Relaxed surfaces of NiCo2Ge3 (P212121)

Miller indices refer to the conventional cell with roughly a = 13.9 Å, b = 4.6 Å, c = 4.6 Å. A slab's termination, or an adsorbate's site, needn't be the most stable one. Unless it was free, the lattice is the bulk crystal's, which may come from another functional.

A (100) slab (8 Co, 12 Ge and 4 Ni atoms, net moment 0.5 μB), relaxed in r2SCAN:
24
Lattice="4.6 0 0 0 4.6158 0 0 0 26.5664" pbc="T T F"
Ge 2.924 3.109 7.054
Ni 0.582 3.933 7.284
Ge 0.645 1.597 7.697
Co 2.863 0.678 8.092
Co 3.942 2.949 9.35
Ge 1.597 3.831 9.439
Ge 3.943 0.739 10.158
Co 1.705 1.653 10.395
Ge 3.067 3.046 11.668
Co 0.646 3.985 11.651
Ge 0.761 1.565 12.551
Ni 2.974 0.607 12.663
Ni 3.926 2.915 13.903
Ge 1.539 3.873 14.016
Ge 3.833 0.738 14.899
Co 1.654 1.677 14.915
Co 0.595 3.961 16.171
Ge 2.957 3.047 16.409
Ge 0.703 1.523 17.128
Co 2.958 0.641 17.217
Co 4.037 2.986 18.474
Ge 1.655 3.905 18.869
Ni 1.718 1.625 19.282
Ge 3.976 0.801 19.513

A (100) slab with H added as an adsorbate (16 Co, 24 Ge, 1 H and 8 Ni atoms, net moment 9 μB), relaxed in r2SCAN with the first 24 atoms held:
49
Lattice="4.6 4.6158 0 -4.6 4.6158 0 0 0 26.5664" pbc="T T F"
Ge -1.676 3.109 5.804
Ge 2.924 3.109 5.804
Ni 0.582 3.933 6.034
Ni 0.582 8.549 6.034
Ge 0.645 1.597 6.447
Ge 0.645 6.213 6.447
Co -1.737 5.294 6.842
Co 2.863 5.294 6.842
Co -0.658 2.949 8.1
Co -0.658 7.564 8.1
Ge -3.003 3.831 8.189
Ge 1.597 3.831 8.189
Ge -0.657 0.739 8.908
Ge -0.657 5.355 8.908
Co -2.895 6.269 9.145
Co 1.705 6.269 9.145
Ge -1.533 3.046 10.418
Co -3.954 3.985 10.401
Co 0.646 3.985 10.401
Ge -1.533 7.661 10.418
Ge 0.761 1.565 11.301
Ge 0.761 6.181 11.301
Ni -1.626 5.222 11.413
Ni 2.974 5.222 11.413
Ni -0.67 2.923 12.66
Ni -0.675 7.531 12.66
Ge -3.056 3.868 12.766
Ge 1.544 3.869 12.778
Ge 3.846 5.367 13.649
Co 1.653 1.667 13.711
Ge -0.767 5.356 13.654
Co 1.664 6.285 13.686
Co 0.594 8.592 14.927
Co 0.593 3.989 14.954
Ge 2.956 3.048 15.173
Ge -1.637 3.057 15.178
Ge 0.722 6.172 15.893
Ge 0.73 1.518 15.958
Co -1.644 5.267 16.015
Co 2.967 5.256 15.982
Co -0.571 3.009 17.276
Co -0.532 7.672 17.258
Ge 1.687 3.905 17.689
Ge -2.904 3.932 17.77
Ni 1.723 6.258 18.045
Ni -2.792 6.237 18.168
Ge -0.647 0.81 18.329
Ge -0.59 5.449 18.287
H -2.798 6.246 19.641

A (100) slab with H added as an adsorbate (16 Co, 24 Ge, 1 H and 8 Ni atoms, net moment 9.4 μB), relaxed in r2SCAN with the first 24 atoms held:
49
Lattice="4.6 4.6158 0 -4.6 4.6158 0 0 0 26.5664" pbc="T T F"
Ge -1.676 3.109 5.804
Ge 2.924 3.109 5.804
Ni 0.582 3.933 6.034
Ni 0.582 8.549 6.034
Ge 0.645 1.597 6.447
Ge 0.645 6.213 6.447
Co -1.737 5.294 6.842
Co 2.863 5.294 6.842
Co -0.658 2.949 8.1
Co -0.658 7.564 8.1
Ge -3.003 3.831 8.189
Ge 1.597 3.831 8.189
Ge -0.657 0.739 8.908
Ge -0.657 5.355 8.908
Co -2.895 6.269 9.145
Co 1.705 6.269 9.145
Ge -1.533 3.046 10.418
Co -3.954 3.985 10.401
Co 0.646 3.985 10.401
Ge -1.533 7.661 10.418
Ge 0.761 1.565 11.301
Ge 0.761 6.181 11.301
Ni -1.626 5.222 11.413
Ni 2.974 5.222 11.413
Ni -0.673 2.92 12.657
Ni -0.664 7.534 12.672
Ge -3.052 3.872 12.779
Ge 1.543 3.871 12.767
Co 1.657 1.671 13.695
Ge -0.768 5.363 13.66
Ge 3.841 5.363 13.655
Co 1.658 6.29 13.714
Co 0.591 3.975 14.926
Co 0.603 8.617 14.955
Ge -1.64 3.043 15.199
Ge 2.952 3.059 15.169
Ge 0.69 1.61 15.913
Ge 0.74 6.091 15.947
Co -1.668 5.242 16.009
Co 2.993 5.264 16.018
Co -0.563 7.559 17.199
Co -0.542 3.09 17.314
Ge -3.135 4.037 17.55
Ge 1.78 4.012 17.813
Ni -2.881 6.319 18.062
Ni 1.827 6.413 18.082
Ge -0.624 5.456 18.304
Ge -0.605 0.867 18.529
H -1.637 2.843 18.604

A (100) slab with H added as an adsorbate (16 Co, 24 Ge, 1 H and 8 Ni atoms, net moment 7.6 μB), relaxed in r2SCAN with the first 24 atoms held:
49
Lattice="4.6 4.6158 0 -4.6 4.6158 0 0 0 26.5664" pbc="T T F"
Ge -1.676 3.109 5.804
Ge 2.924 3.109 5.804
Ni 0.582 3.933 6.034
Ni 0.582 8.549 6.034
Ge 0.645 1.597 6.447
Ge 0.645 6.213 6.447
Co -1.737 5.294 6.842
Co 2.863 5.294 6.842
Co -0.658 2.949 8.1
Co -0.658 7.564 8.1
Ge -3.003 3.831 8.189
Ge 1.597 3.831 8.189
Ge -0.657 0.739 8.908
Ge -0.657 5.355 8.908
Co -2.895 6.269 9.145
Co 1.705 6.269 9.145
Ge -1.533 3.046 10.418
Co -3.954 3.985 10.401
Co 0.646 3.985 10.401
Ge -1.533 7.661 10.418
Ge 0.761 1.565 11.301
Ge 0.761 6.181 11.301
Ni -1.626 5.222 11.413
Ni 2.974 5.222 11.413
Ni -0.67 2.921 12.659
Ni -0.672 7.53 12.666
Ge -3.057 3.873 12.77
Ge 1.542 3.878 12.779
Ge -0.764 5.342 13.65
Co 1.658 1.665 13.661
Ge 3.833 5.362 13.658
Co 1.66 6.299 13.696
Co 0.598 8.603 14.944
Co 0.597 3.951 14.957
Ge -1.65 3.037 15.186
Ge 2.952 3.057 15.161
Ge 0.721 1.565 15.871
Ge 0.689 6.138 15.882
Co -1.668 5.249 15.959
Co 2.997 5.249 16.076
Co -0.587 7.598 17.238
Co -0.583 3.001 17.275
Ge 1.627 3.928 17.63
Ge -2.995 3.955 17.693
Ni -2.895 6.283 18.025
Ni 1.668 6.288 17.993
Ge -0.676 5.41 18.269
Ge -0.595 0.851 18.375
H 3.546 5.109 19.811

A (100) slab with H added as an adsorbate (16 Co, 24 Ge, 1 H and 8 Ni atoms, net moment 9.9 μB), relaxed in r2SCAN with the first 24 atoms held:
49
Lattice="4.6 4.6158 0 -4.6 4.6158 0 0 0 26.5664" pbc="T T F"
Ge -1.676 3.109 5.804
Ge 2.924 3.109 5.804
Ni 0.582 3.933 6.034
Ni 0.582 8.549 6.034
Ge 0.645 1.597 6.447
Ge 0.645 6.213 6.447
Co -1.737 5.294 6.842
Co 2.863 5.294 6.842
Co -0.658 2.949 8.1
Co -0.658 7.564 8.1
Ge -3.003 3.831 8.189
Ge 1.597 3.831 8.189
Ge -0.657 0.739 8.908
Ge -0.657 5.355 8.908
Co -2.895 6.269 9.145
Co 1.705 6.269 9.145
Ge -1.533 3.046 10.418
Co -3.954 3.985 10.401
Co 0.646 3.985 10.401
Ge -1.533 7.661 10.418
Ge 0.761 1.565 11.301
Ge 0.761 6.181 11.301
Ni -1.626 5.222 11.413
Ni 2.974 5.222 11.413
Ni -0.667 2.919 12.665
Ni -0.663 7.534 12.67
Ge -3.05 3.868 12.775
Ge 1.543 3.874 12.777
Co 1.654 1.675 13.702
Ge -0.763 5.362 13.658
Ge 3.838 5.36 13.652
Co 1.649 6.281 13.711
Co 0.604 8.599 14.941
Co 0.578 3.974 14.954
Ge -1.656 3.046 15.195
Ge 2.952 3.055 15.181
Ge 0.709 1.538 15.919
Co -1.642 5.26 16.007
Co 2.958 5.263 15.972
Ge 0.689 6.117 15.965
Co -0.559 7.67 17.241
Co -0.58 2.959 17.298
Ge -2.923 3.956 17.675
Ge 1.688 3.958 17.756
Ni -2.861 6.281 18.055
Ni 1.679 6.276 18.089
Ge -0.657 0.791 18.309
H -0.571 3.877 18.587
Ge -0.638 5.731 18.664

A (100) slab with Cl added as an adsorbate (1 Cl, 16 Co, 24 Ge and 8 Ni atoms, net moment 9.2 μB), relaxed in r2SCAN with the first 24 atoms held:
49
Lattice="4.6 4.6158 0 -4.6 4.6158 0 0 0 26.5664" pbc="T T F"
Ge -1.676 3.109 5.804
Ge 2.924 3.109 5.804
Ni 0.582 3.933 6.034
Ni 0.582 8.549 6.034
Ge 0.645 1.597 6.447
Ge 0.645 6.213 6.447
Co -1.737 5.294 6.842
Co 2.863 5.294 6.842
Co -0.658 2.949 8.1
Co -0.658 7.564 8.1
Ge -3.003 3.831 8.189
Ge 1.597 3.831 8.189
Ge -0.657 0.739 8.908
Ge -0.657 5.355 8.908
Co -2.895 6.269 9.145
Co 1.705 6.269 9.145
Ge -1.533 3.046 10.418
Co -3.954 3.985 10.401
Co 0.646 3.985 10.401
Ge -1.533 7.661 10.418
Ge 0.761 1.565 11.301
Ge 0.761 6.181 11.301
Ni -1.626 5.222 11.413
Ni 2.974 5.222 11.413
Ni -0.664 2.919 12.659
Ni -0.679 7.539 12.67
Ge -3.056 3.871 12.771
Ge 1.542 3.872 12.775
Ge -0.766 5.358 13.646
Co 1.647 1.668 13.724
Ge 3.85 5.36 13.652
Co 1.671 6.289 13.67
Co 0.583 3.982 14.95
Co 0.617 8.609 14.959
Ge -1.623 3.046 15.169
Ge 2.954 3.059 15.155
Ge 0.737 6.165 15.864
Ge 0.708 1.561 15.97
Co -1.648 5.264 16.019
Co 2.974 5.256 15.984
Co -0.567 7.618 17.224
Co -0.605 3.05 17.307
Ge -2.988 3.911 17.613
Ge 1.708 3.906 17.704
Ni 1.708 6.263 18.036
Ni -2.876 6.236 18.125
Ge -0.674 0.821 18.326
Ge -0.549 5.427 18.292
Cl -1.969 5.709 20.224

A (100) slab with Cl added as an adsorbate (1 Cl, 16 Co, 24 Ge and 8 Ni atoms, net moment 11 μB), relaxed in r2SCAN with the first 24 atoms held:
49
Lattice="4.6 4.6158 0 -4.6 4.6158 0 0 0 26.5664" pbc="T T F"
Ge -1.676 3.109 5.804
Ge 2.924 3.109 5.804
Ni 0.582 3.933 6.034
Ni 0.582 8.549 6.034
Ge 0.645 1.597 6.447
Ge 0.645 6.213 6.447
Co -1.737 5.294 6.842
Co 2.863 5.294 6.842
Co -0.658 2.949 8.1
Co -0.658 7.564 8.1
Ge -3.003 3.831 8.189
Ge 1.597 3.831 8.189
Ge -0.657 0.739 8.908
Ge -0.657 5.355 8.908
Co -2.895 6.269 9.145
Co 1.705 6.269 9.145
Ge -1.533 3.046 10.418
Co -3.954 3.985 10.401
Co 0.646 3.985 10.401
Ge -1.533 7.661 10.418
Ge 0.761 1.565 11.301
Ge 0.761 6.181 11.301
Ni -1.626 5.222 11.413
Ni 2.974 5.222 11.413
Ni -0.666 2.898 12.662
Ni -0.674 7.55 12.665
Ge -3.049 3.867 12.788
Ge 1.544 3.869 12.77
Co 1.66 1.667 13.696
Ge 3.831 5.339 13.655
Ge -0.758 5.395 13.666
Co 1.637 6.281 13.691
Co 0.557 3.945 14.905
Co 0.601 8.598 14.971
Ge -1.663 3.029 15.192
Ge 2.896 3.063 15.28
Ge 0.698 1.598 15.903
Co -1.655 5.225 16.005
Co 2.997 5.291 15.966
Ge 0.727 6.048 15.974
Co -0.536 7.607 17.287
Co -0.604 3.003 17.359
Ge -2.941 3.911 17.689
Ni -2.894 6.309 18.003
Ni 1.722 6.209 18.112
Ge -0.695 0.726 18.208
Ge -0.686 5.446 18.311
Ge 1.461 3.888 18.669
Cl 1.389 3.895 20.878
